Relaxed surfaces of CuH10SO9 (P-1)

Miller indices refer to the conventional cell with roughly a = 5.9 Å, b = 6.0 Å, c = 10.6 Å, alpha = 77.5°, beta = 82.4°, gamma = 72.6°. A slab's termination, or an adsorbate's site, needn't be the most stable one. Unless it was free, the lattice is the bulk crystal's, which may come from another functional.

A (01-1) slab (6 Cu, 60 H, 54 O and 6 S atoms, net moment 6 μB), relaxed in r2SCAN+rVV10:
126
Lattice="5.9481 0 0 2.7816 12.777 0 0 0 29.8849" pbc="T T F"
H 3.459 3.533 7.049
H 3.885 2.175 7.686
O 3.349 2.988 7.834
O 4.877 0.711 7.943
H 6.25 1.819 8.166
H 1.664 2.666 8.263
O 0.708 2.653 8.487
O 2.802 0.103 9.04
S 4.275 0.215 9.192
H 4.207 3.804 9.215
H 4.769 11.499 9.203
O 4.141 10.732 9.291
H 3.235 11.123 9.343
O 7.601 11.637 9.522
H 2.094 9.068 9.731
O 2.808 8.423 9.824
O 4.844 4.188 9.854
H 2.038 1.063 10.247
O 4.565 1.149 10.302
Cu 6.2 2.881 10.398
Cu 4.523 9.197 10.386
H 6.731 10.642 10.374
H 2.43 7.746 10.457
O 1.855 4.543 10.65
H 4.323 4.559 10.594
O 6.333 9.826 10.801
O 5.064 7.45 10.948
O 1.499 1.482 10.954
H 5.989 7.228 11.214
H 4.46 6.805 11.393
O 1.651 6.814 11.52
H 5.012 0.383 11.719
H 2.117 1.772 11.667
H 6.707 9.72 11.71
S 2.135 5.433 11.773
O 3.626 5.505 11.981
H 8.464 11.855 12.242
O 5.648 2.983 12.291
O 3.545 10.176 12.302
H 4.68 2.94 12.495
O 7.896 12.593 12.525
H 4.917 11.371 12.621
H 6.039 3.747 12.753
O 3.065 2.535 12.916
H 6.301 12.181 12.868
O 1.536 4.904 13.03
H 2.492 3.293 13.142
O 5.325 12.145 13.056
O 7.36 9.571 13.286
H 4.231 5.232 13.537
S 2.89 9.634 13.526
H 6.069 0.594 13.726
H 3.139 1.999 13.732
H 6.509 8.114 13.697
O 3.388 8.272 13.814
O 5.876 7.384 13.866
H 4.967 7.765 13.904
O 4.738 4.956 14.339
O 0.734 0.877 14.452
O 3.138 10.539 14.662
H 6.594 10.498 14.699
Cu 6.36 5.851 14.942
H 2.599 7.258 14.926
Cu 4.777 12.239 14.942
H 4.174 4.443 14.959
O 3.634 1.162 15.223
H 6.127 1.203 15.186
O 6.038 10.825 15.433
O 2.034 6.745 15.546
H 1.805 3.937 15.981
O 6.845 4.317 16.019
O 3.385 3.429 16.071
H 6.212 3.587 16.188
H 3.634 9.702 16.152
H 6.652 11.107 16.159
H 2.542 6.469 16.348
S 3.882 2.068 16.359
O 5.361 2.13 16.599
H 4.281 8.408 16.743
O 4.229 12.334 16.829
O 5.237 6.798 16.855
O 3.707 9.166 16.969
H 3.253 12.297 17.017
H 6.681 7.954 17.132
H 1.855 0.33 17.264
H 2.092 8.761 17.39
O 7.607 11.886 17.36
O 3.228 1.525 17.583
O 7.073 8.718 17.594
H 7.038 12.623 17.643
O 3.146 6.196 17.904
S 4.638 6.269 18.111
H 6.013 1.981 18.175
H 4.656 9.929 18.218
H 7.708 11.319 18.166
O 5.122 4.888 18.365
H 2.312 4.896 18.492
H 6.732 4.473 18.671
O 1.709 4.251 18.937
O 5.274 10.219 18.931
O 0.44 1.875 19.084
O 4.918 7.158 19.235
H 2.45 7.143 19.29
H 4.342 3.956 19.428
H 5.99 1.059 19.511
Cu 2.249 2.504 19.499
Cu 6.521 8.821 19.487
H 4.734 10.638 19.638
O 8.156 10.552 19.583
O 1.929 7.514 20.031
O 3.964 3.279 20.061
H 4.679 2.633 20.154
O 5.12 0.064 20.363
H 3.538 0.578 20.542
O 2.632 0.969 20.594
H 2.004 0.202 20.682
H 2.565 7.898 20.67
S 8.446 11.487 20.693
O 3.971 11.598 20.845
O 6.065 9.049 21.398
H 5.108 9.036 21.621
H 6.47 9.882 21.719
O 7.844 10.991 21.942
O 3.424 8.713 22.051
H 2.888 9.526 22.199
H 3.314 8.168 22.835

A (102) slab (6 Cu, 60 H, 54 O and 6 S atoms, net moment 6 μB), relaxed in r2SCAN+rVV10:
126
Lattice="6.0045 0 0 -1.2366 14.7217 0 0 0 26.5383" pbc="T T F"
H -0.332 14.038 7.094
H 3.184 14.015 7.379
H -0.192 12.539 7.67
O 3.646 9.865 7.844
O -0.173 10.951 7.788
O -0.193 13.52 7.89
O 3.007 13.915 8.319
H 2.494 8.908 8.471
H 3.663 0.003 8.582
O 0.646 5.796 8.603
S 4.748 10.403 8.641
H -0.116 6.394 8.679
O 2.965 1.287 8.94
H 0.264 4.91 8.87
O 1.863 8.286 8.932
H 0.962 8.674 8.983
H 1.16 11.299 9.05
H 1.998 1.249 9.087
O 0.22 1.402 9.15
O 5.293 3.651 9.216
Cu 2.32 6.446 9.361
H 4.488 7.922 9.54
O -0.645 9.288 9.468
Cu 4.613 13.829 9.453
H 3.719 4.24 9.559
O 4.206 6.963 9.573
O 4.281 11.45 9.582
H 2.556 11.611 9.699
H 3.364 1.585 9.775
O 2.879 4.669 9.86
O 1.595 11.522 9.897
S -0.169 2.528 10.024
H 2.198 3.99 10.097
H 4.616 6.581 10.398
H 0.78 12.962 10.409
O 0.194 13.741 10.584
O 1.029 3.023 10.762
O 4.796 2.072 10.982
H 1.565 10.299 11.002
O 3.407 14.011 10.973
H 5.068 9.791 11.159
H 4.646 0.2 11.324
H 1.663 8.738 11.366
O 1.595 6.899 11.527
H 0.04 13.791 11.547
O 5.396 5.861 11.63
O 1.68 9.639 11.74
H 3.53 13.374 11.723
H 1.801 2.27 11.987
O 4.883 9.826 12.121
H 4.309 10.612 12.289
H 4.213 4.831 12.352
S 0.533 6.368 12.427
O 2.328 1.871 12.724
H 2.698 4.588 12.827
O 3.535 12.083 12.822
O 3.629 4.299 12.939
H 2.957 7.292 12.864
H 1.905 1.035 13.013
H 2.582 11.96 13.026
O 1.109 5.248 13.226
O 0.826 12.128 13.187
Cu 4.081 2.418 13.269
Cu 0.461 9.779 13.269
O -0.188 14.31 13.312
O 0.095 7.43 13.352
H 0.252 3.801 13.525
H 4.343 7.598 13.513
O 4.533 0.537 13.599
H 5.464 0.248 13.711
O 3.391 7.475 13.716
H 3.968 12.266 13.675
O -0.17 2.965 13.814
S 0.388 13.19 14.111
H 3.949 0.006 14.186
H 2.617 8.946 14.249
O 2.042 9.732 14.418
H 0.357 2.566 14.552
H 3.396 6.184 14.815
O -0.759 9.919 14.798
O 1.53 13.697 14.908
H 0.881 5.767 14.991
O -0.674 12.658 15.011
H 3.516 4.636 15.214
H -0.742 10.82 15.172
H 1.857 9.767 15.379
H -0.644 9.259 15.536
O 3.366 2.765 15.556
O 3.519 5.547 15.565
O 1.129 1.813 15.777
O 0.727 5.817 15.954
H 0.142 6.596 16.129
H 2.309 12.976 16.14
H -0.04 0.846 16.441
S 2.327 2.308 16.514
O -0.673 8.036 16.641
O 5.283 0.167 16.678
H 4.798 3.252 16.763
H 4.37 7.947 16.839
H 4.444 0.597 16.98
O 2.645 8.108 16.957
H 2.438 11.636 16.998
O 2.719 12.595 16.965
Cu 2.313 5.729 17.086
O 1.566 10.27 17.07
Cu 4.605 13.112 17.177
O 2.869 1.185 17.323
O 1.938 3.435 17.388
H 0.16 3.587 17.451
H -0.239 8.259 17.488
O 5.197 3.55 17.598
H -0.041 10.883 17.555
O -0.942 11.272 17.606
H 0.657 14.648 17.668
S 2.178 9.155 17.897
H 1.038 13.164 17.859
O 0.275 13.761 17.935
H 4.499 4.833 17.956
H 4.432 10.65 18.067
O 3.919 5.643 18.219
O 1.114 6.038 18.648
O 3.28 9.693 18.694
O 1.095 8.607 18.75
H 1.113 7.019 18.869
H 3.742 5.543 19.159
H 1.253 5.519 19.444

A (011) slab (6 Cu, 60 H, 54 O and 6 S atoms, net moment 6 μB), relaxed in r2SCAN+rVV10:
126
Lattice="5.9481 0 0 0.4123 10.8472 0 0 0 30.4369" pbc="T T F"
H 5.261 5.194 7.258
O 3.531 10.814 7.349
H 2.095 1.078 7.614
H 0.556 1.281 7.8
O 1.397 1.739 7.947
O 5.15 5.467 8.174
H 6.008 7.124 8.353
O 0.738 7.825 8.395
O 3.69 8.676 8.534
H 6.22 8.692 8.467
S 4.024 10.098 8.529
H 3.451 5.594 8.638
O 5.522 10.245 8.608
H 5.695 4.853 8.705
O 2.503 5.792 8.813
H 2.087 5.042 9.282
H 4.255 2.146 9.474
O 3.535 2.803 9.457
H 5.601 0.428 9.652
Cu 2.106 7.493 9.736
O 3.46 10.755 9.776
Cu 1.774 1.923 9.864
H 3.844 3.474 10.115
O 0.765 4.124 10.129
O 5.899 1.245 10.167
H 2.046 9.858 10.455
O 1.589 9.065 10.802
H 0.62 9.224 10.939
H 4.393 9.891 11.039
H 5.524 1.232 11.087
H 3.876 6.268 11.098
O 4.578 4.628 11.155
O 0.403 6.274 11.17
O 3.358 7.093 11.185
S 6.062 4.835 11.265
H 3.996 7.825 11.374
O 4.97 9.262 11.524
O 2.223 2.018 11.738
H 3.117 1.713 12.022
H 1.584 1.776 12.449
H 5.018 9.601 12.441
O 4.719 1.46 12.471
O 0.561 4.28 12.563
H 3.722 4.327 12.635
H 0.937 7.071 12.636
H 2.186 4.224 13.042
O 3.097 4.367 13.392
O 1.035 7.463 13.532
H 1.976 8.939 13.544
O 2.562 9.717 13.725
S 5.245 1.027 13.788
O 0.77 1.308 13.832
H 1.978 10.489 13.858
H 1.614 6.855 14.027
O 5.464 10.425 13.972
H 5.792 4.68 14.068
H 5.36 7.623 14.105
O 4.391 7.757 14.262
H 4.014 6.942 14.64
O 4.585 1.779 14.875
H 1.364 2.501 14.913
O 5.281 4.859 14.89
Cu 3.579 3.956 15.218
Cu 3.785 9.379 15.218
O 1.876 3.053 15.547
H 5.794 5.41 15.524
O 2.572 6.132 15.562
H 3.143 0.97 15.796
O 2.766 0.155 16.175
H 1.798 0.289 16.332
H 5.544 1.056 16.41
H 1.365 3.231 16.369
O 2.106 8.334 16.465
O 0.44 6.604 16.605
S 1.912 6.884 16.649
H 5.592 8.27 16.579
O 5.008 9.042 16.712
O 0.174 0.448 16.905
H 5.593 9.819 16.893
O 4.061 3.545 17.045
H 4.971 3.687 17.394
H 0.273 0.841 17.801
H 3.436 3.585 17.802
O 0.649 3.632 17.874
H 5.574 6.135 17.988
O 2.439 6.451 17.966
H 2.552 9.158 17.996
H 4.041 6.199 18.415
O 4.934 5.893 18.699
O 2.6 9.497 18.913
H 3.161 0.087 19.063
S 1.096 3.077 19.172
O 3.799 0.818 19.252
O 0.806 1.638 19.267
H 3.282 1.643 19.339
O 2.58 3.283 19.281
H 1.633 6.679 19.35
H 3.177 8.867 19.398
H 1.001 9.535 19.498
O 5.981 9.694 19.635
H 5.523 8.9 19.982
O 0.445 3.787 20.308
H 3.313 4.437 20.322
O 1.258 6.666 20.27
Cu 5.384 5.989 20.573
Cu 5.052 0.419 20.701
O 4.11 8.004 20.661
H 1.556 7.484 20.785
O 3.622 5.108 20.98
H 2.902 5.766 20.963
H 5.07 2.869 21.155
O 4.654 2.12 21.624
H 1.462 3.059 21.732
H 3.707 2.317 21.799
O 2.048 8.514 21.829
S 3.546 8.66 21.908
O 3.88 10.083 21.903
O 0.471 0.086 22.042
H 1.35 10.067 21.97
H 1.149 0.788 22.083
O 2.007 2.444 22.263
O 5.761 6.173 22.49
H 0.653 6.63 22.637
H 5.063 6.833 22.823
O 4.039 7.945 23.088
H 1.896 2.717 23.179

A (111) slab (6 Cu, 60 H, 54 O and 6 S atoms, net moment 6 μB), relaxed in r2SCAN+rVV10 with the first 50 atoms held:
126
Lattice="7.0814 0 0 -2.7875 10.491 0 0 0 28.3991" pbc="T T F"
H 2.027 2.228 11.746
H 0.137 6.624 11.742
H 5.436 3.912 11.83
H 2.044 4.382 11.828
H 6.029 0.3 11.9
H 2.636 0.77 11.897
H 6.046 2.454 11.982
H -1.934 8.548 11.985
O 2.008 1.406 12.297
H 1.527 8.791 12.354
O 4.566 5.341 12.49
O 5.918 0.876 12.679
H -1.063 6.156 12.702
O -0.181 6.589 12.675
O 1.871 8.347 13.162
H 2.854 8.408 13.216
H 6.662 0.662 13.285
O 2.382 5.211 13.513
O 4.506 8.476 13.506
H 4.523 0.596 13.619
S 3.81 4.865 13.695
O 3.968 3.401 13.794
O 0.777 3.014 14.105
H 1.068 3.944 14.083
Cu 2.29 1.76 14.2
Cu 0.896 7.005 14.2
O 3.803 0.505 14.294
H 0.724 10.066 14.316
O 0.611 0.118 14.605
S -2.018 9.146 14.704
H 0.056 2.924 14.78
O 4.367 5.535 14.893
O -0.59 8.8 14.887
H 4.999 2.857 15.114
H -1.062 5.603 15.184
O -0.079 5.664 15.238
O 5.743 2.643 15.72
O 1.973 7.421 15.724
H 2.855 7.855 15.697
O 4.307 8.669 15.909
H 0.265 5.22 16.045
O 2.571 2.114 16.103
H 5.615 1.066 16.418
H 3.726 5.463 16.414
H 1.943 2.75 16.502
H 5.632 3.22 16.5
H -0.252 9.629 16.572
H 3.437 10.099 16.569
H 2.552 1.292 16.654
H 1.655 7.386 16.657
H -0.413 2.252 7.204
O 6.16 2.993 7.554
H -1.436 8.355 7.562
H 2.228 0.699 7.652
H -0.251 3.698 7.734
H 3.555 6.445 7.879
O 0.672 6.814 7.872
O 2.065 1.592 7.98
H 2.304 7.345 8.05
O 3.301 7.36 8.053
O -1.561 9.002 8.269
H 2.843 1.745 8.551
H -0.624 9.175 8.586
O 0.901 9.628 8.786
H 0.854 1.506 9.047
O 0.514 4.648 8.976
S 0.181 6.098 9.05
O -1.302 6.239 9.16
O 4.322 4.092 9.368
H 4.783 4.971 9.4
Cu 5.767 2.802 9.55
Cu 4.377 8.043 9.594
O 0.122 1.512 9.728
H 6.802 0.613 9.792
O 4.168 1.274 9.828
S 1.477 10.288 9.96
H 3.627 4.048 10.071
O 2.903 9.902 10.139
O 0.805 6.662 10.283
H 1.465 4.077 10.403
H 2.395 6.812 10.63
O 3.325 7.053 10.871
O 2.176 3.829 11.032
H -0.743 9.055 11.034
O -1.693 8.804 11.058
O 0.739 9.877 11.201
O 6.062 3.274 11.431
H 3.733 6.379 11.463
H -1.941 7.632 16.936
O 5.599 0.246 16.968
O 1.053 4.133 17.198
O 3.485 5.207 17.341
H 2.535 4.955 17.365
O -0.384 10.182 17.367
O -1.533 6.957 17.528
H -0.603 7.198 17.769
H 0.327 9.934 17.997
O 0.987 7.349 18.116
O 5.971 4.109 18.26
H -1.835 9.963 18.328
S 0.315 3.723 18.439
O 0.411 2.246 18.571
H 4.859 2.907 18.607
O 4.458 2.007 18.671
Cu 5.894 0.717 18.85
Cu 4.496 5.967 18.805
H 4.09 9.039 18.999
O -2.53 9.919 19.032
O 3.094 7.771 19.239
S 1.611 7.912 19.349
H 3.726 2.013 19.352
O 1.278 9.362 19.423
O 0.891 4.383 19.613
H 1.737 1.775 19.848
H 2.416 4.836 19.813
O 3.353 5.008 20.13
O -1.509 6.651 20.346
H -0.512 6.665 20.35
O 2.515 1.927 20.419
O 1.12 7.197 20.527
H -1.763 7.566 20.52
H 2.352 2.82 20.747
H 2.043 10.313 20.665
O 5.501 0.527 20.845
H 3.228 5.656 20.837
H 4.993 1.267 21.195
